Relaxed surfaces of Ba2Cu2O3 (C2/m)

Miller indices refer to the conventional cell with roughly a = 13.5 Å, b = 4.1 Å, c = 5.6 Å, beta = 103.2°. A slab's termination, or an adsorbate's site, needn't be the most stable one. Unless it was free, the lattice is the bulk crystal's, which may come from another functional.

A (111) slab (12 Ba, 12 Cu and 18 O atoms), relaxed in r2SCAN with the first 14 atoms held:
42
Lattice="6.9116 0 0 -0.0182 6.9742 0 0 0 32.6008" pbc="T T F"
O 4.34 6.045 14.032
Cu 5.436 4.712 14.37
Ba 1.891 5.344 14.547
O 6.604 3.387 14.767
Ba 4.404 1.43 14.988
Cu 0.859 2.062 15.165
O 1.956 0.729 15.503
O 1.939 4.849 17.097
Cu 3.036 3.516 17.436
Ba 6.402 4.148 17.613
O 4.203 2.191 17.833
Ba 2.004 0.235 18.054
Cu 5.37 0.866 18.23
O 6.449 6.508 18.569
O 2.211 1.415 8.086
Cu 3.317 0.086 8.356
Ba 6.735 0.78 8.444
Ba 2.376 3.739 8.888
O 4.41 5.733 8.877
Cu 5.67 4.458 9.015
O 6.818 3.141 9.284
O 6.782 0.314 10.947
Cu 0.935 5.928 11.267
Ba 4.296 6.561 11.482
O 2.062 4.544 11.593
Ba 6.798 2.67 11.893
Cu 3.258 3.277 12.086
O 4.366 1.964 12.453
O 6.44 3.614 20.147
Cu 0.637 2.302 20.515
Ba 4.009 2.908 20.708
O 1.833 1.034 21.008
Ba 6.492 5.992 21.119
Cu 2.942 6.624 21.334
O 4.024 5.265 21.654
O 3.988 2.437 23.317
Cu 5.137 1.121 23.586
Ba 1.519 1.839 23.713
O 6.379 6.819 23.723
Ba 4.072 4.798 24.156
Cu 0.578 5.493 24.245
O 1.684 4.164 24.515
